Relaxed structures: Fm-3m Co(111) on Immm V3B4(001)

5 cells of Co(111) on 3 of V3B4(001), with [1-21] along [110]; the film is strained by +2.8% and −1.5% in the plane and −0.7% along its normal. The learned potential PET-MAD placed the film on the substrate, for up to three pairs of terminations. DFT then relaxed up to 6 Å on each side of the interface, with the rest of the substrate held and the rest of the film rigid, and the same atoms of each slab alone.

The interface (B24Co30V18), relaxed in r2SCAN+rVV10:
72
Lattice="2.9671 3.0219 0 -5.9343 3.0219 0 0 0 38.4" pbc="T T F"
V 0.001 1.509 7.507
V -2.966 4.531 7.507
V 0.001 4.531 7.507
B -4.449 3.016 8.026
B -1.482 3.016 8.026
B 1.486 3.016 8.026
B -2.967 3.021 8.993
B 0 3.021 8.993
B -2.967 6.042 8.993
V -1.484 1.51 9.892
V 1.483 1.51 9.892
V -1.484 4.532 9.892
B -2.968 3.02 10.723
B -0.001 3.02 10.723
B -2.968 6.042 10.723
B -4.451 3.022 11.656
B -1.484 3.022 11.656
B 1.484 3.022 11.656
V -2.967 1.511 12.325
V 0 1.511 12.325
V -2.967 4.533 12.325
V -4.451 3.022 13.965
V -1.484 3.022 13.965
V 1.484 3.022 13.965
B -0.002 1.509 14.625
B -2.968 4.532 14.625
B 0 4.532 14.625
B -1.485 1.509 15.557
B -4.453 4.528 15.555
B -1.484 4.533 15.556
V -2.966 3.021 16.407
V -0.001 3.018 16.405
V 2.96 3.015 16.407
B -1.488 1.504 17.295
B -4.458 4.514 17.286
B -1.483 4.541 17.287
B -2.962 1.526 18.185
B -0.013 1.487 18.18
B -2.972 4.524 18.179
V -4.459 3.013 18.883
V -1.462 3.038 18.871
V 1.451 2.99 18.873
Co -0.552 0.606 20.934
Co -2.447 2.327 20.919
Co -0.019 2.973 20.978
Co -4.162 4.246 20.972
Co -1.832 4.761 20.96
Co -3.783 2.825 22.924
Co -1.401 3.398 22.921
Co 0.994 4.014 22.936
Co 0.403 1.616 22.956
Co -3.171 5.251 22.952
Co -2.759 3.863 24.945
Co -0.385 4.469 24.939
Co -0.981 2.052 24.952
Co 1.395 2.657 24.952
Co -5.131 3.258 24.953
Co -0.561 0.693 26.959
Co -2.341 2.506 26.959
Co 0.033 3.11 26.959
Co -4.121 4.319 26.959
Co -1.748 4.923 26.959
Co -1.945 1.096 28.966
Co 0.428 1.7 28.966
Co -3.726 2.909 28.966
Co -1.352 3.513 28.966
Co -3.132 5.326 28.966
Co -0.956 2.103 30.973
Co 1.417 2.707 30.973
Co -5.11 3.312 30.973
Co -2.737 3.916 30.973
Co -0.363 4.52 30.973

The strained slab of Fm-3m Co(111) alone (Co30), relaxed in r2SCAN+rVV10:
30
Lattice="2.9671 3.0219 0 -5.9343 3.0219 0 0 0 23.04" pbc="T T F"
Co -0.63 0.548 6.543
Co -2.41 2.361 6.543
Co -0.036 2.966 6.543
Co -4.19 4.174 6.543
Co -1.817 4.779 6.543
Co 0.368 1.575 8.481
Co -3.786 2.783 8.481
Co -1.412 3.388 8.481
Co 0.961 3.992 8.481
Co -3.193 5.201 8.481
Co -1.009 1.994 10.516
Co 1.365 2.599 10.516
Co -5.163 3.203 10.516
Co -2.789 3.807 10.516
Co -0.415 4.412 10.516
Co -0.61 0.598 12.524
Co -2.39 2.411 12.524
Co -0.017 3.015 12.524
Co -4.17 4.224 12.524
Co -1.797 4.829 12.524
Co 0.379 1.605 14.531
Co -3.775 2.814 14.531
Co -1.401 3.418 14.531
Co 0.973 4.023 14.531
Co -3.182 5.231 14.531
Co -1.006 2.008 16.538
Co 1.368 2.613 16.538
Co -5.16 3.217 16.538
Co -2.786 3.821 16.538
Co -0.412 4.426 16.538
